Relaxed surfaces of AsInSe (Pnma)

Miller indices refer to the conventional cell with roughly a = 15.9 Å, b = 4.0 Å, c = 5.1 Å. A slab's termination, or an adsorbate's site, needn't be the most stable one. Unless it was free, the lattice is the bulk crystal's, which may come from another functional.

A (001) slab (8 As, 8 In and 8 Se atoms), relaxed in r2SCAN+rVV10 with the first 12 atoms held:
24
Lattice="3.9029 0 0 0 15.9106 0 0 0 27.098" pbc="T T F"
In 2.927 10.623 11.506
As 0.976 7.477 11.588
Se 0.976 2.765 12.245
Se 2.927 13.146 12.292
As 2.927 8.434 12.949
In 0.976 5.288 13.031
As 2.927 0.479 14.149
In 0.976 13.243 14.067
Se 2.927 5.19 14.806
Se 0.976 10.72 14.853
As 0.976 15.432 15.51
In 2.927 2.668 15.592
Se 2.927 13.316 7.056
In 0.976 12.919 8.638
As 2.927 0.013 8.82
Se 0.976 10.531 9.75
As 0.976 15.054 10.261
In 2.927 1.799 10.761
In 2.927 9.755 16.337
As 0.976 7.099 16.837
Se 0.976 2.575 17.348
As 2.927 7.969 18.278
In 0.976 4.963 18.46
Se 2.927 5.361 20.042

A (101) slab (12 As, 12 In and 12 Se atoms), relaxed in r2SCAN+rVV10 with the first 18 atoms held:
36
Lattice="3.9029 0 0 0 16.7147 0 0 0 30.6165" pbc="T T F"
Se 0.976 4.979 12.001
In 0.976 7.621 11.976
Se 0.976 13.351 12.045
Se 2.927 8.072 13.696
Se 2.927 16.444 13.74
In 2.927 13.802 13.765
As 2.927 3.386 14.514
As 0.976 10.832 14.807
In 2.927 5.912 15.216
In 0.976 0.366 15.4
As 2.927 12.16 15.809
As 0.976 2.892 16.102
Se 0.976 6.549 16.877
In 0.976 9.191 16.851
Se 0.976 14.92 16.921
Se 2.927 1.299 18.615
Se 2.927 9.642 18.571
In 2.927 15.371 18.641
Se 0.976 11.456 6.876
In 2.927 11.836 8.419
Se 2.927 14.641 8.592
As 2.927 1.532 9.556
As 0.976 9.114 9.807
In 0.976 15.165 10.179
As 2.927 10.489 10.747
In 2.927 3.676 10.946
As 0.976 0.927 11.131
As 2.927 5.35 19.485
In 0.976 2.602 19.671
As 0.976 12.503 19.869
In 2.927 7.828 20.438
As 2.927 13.878 20.809
As 0.976 4.746 21.06
Se 0.976 8.352 22.025
In 0.976 11.156 22.198
Se 2.927 11.536 23.74

A (401) slab (16 As, 16 In and 16 Se atoms), relaxed in r2SCAN+rVV10:
48
Lattice="3.9029 0 0 0 25.9399 0 0 0 27.0433" pbc="T T F"
As 0.976 25.115 7.523
Se 2.927 23.622 7.74
Se 0.976 20.724 8.045
In 2.927 7.412 8.188
As 2.927 16.504 8.186
In 2.927 19.084 8.493
Se 2.927 12.496 9.226
Se 0.976 9.281 9.317
As 0.976 16.501 9.836
In 0.976 25.92 10.013
In 0.976 13.895 10.214
In 2.927 22.492 10.215
As 0.976 4.792 10.497
As 2.927 6.37 10.797
In 2.927 10.254 10.808
Se 2.927 1.486 10.882
As 2.927 20.031 11.173
Se 0.976 23.766 11.501
Se 2.927 16.418 12.617
Se 0.976 12.93 12.674
As 0.976 20.329 12.761
In 0.976 4.461 13.077
In 2.927 0.731 13.442
As 2.927 10.108 13.477
As 0.976 8.45 13.566
In 0.976 17.827 13.601
In 2.927 14.097 13.966
As 2.927 24.169 14.282
Se 0.976 2.14 14.426
Se 2.927 5.628 14.369
Se 2.927 20.732 15.543
As 0.976 24.467 15.871
In 0.976 8.304 16.235
As 0.976 12.188 16.246
Se 0.976 17.072 16.161
As 2.927 13.766 16.547
In 2.927 4.662 16.829
In 0.976 22.006 16.828
In 2.927 18.578 17.031
As 2.927 2.057 17.207
Se 2.927 9.277 17.726
Se 0.976 6.061 17.818
In 0.976 25.414 18.551
As 0.976 2.053 18.857
In 0.976 11.146 18.855
Se 2.927 23.774 18.998
Se 0.976 20.876 19.303
As 2.927 19.382 19.52
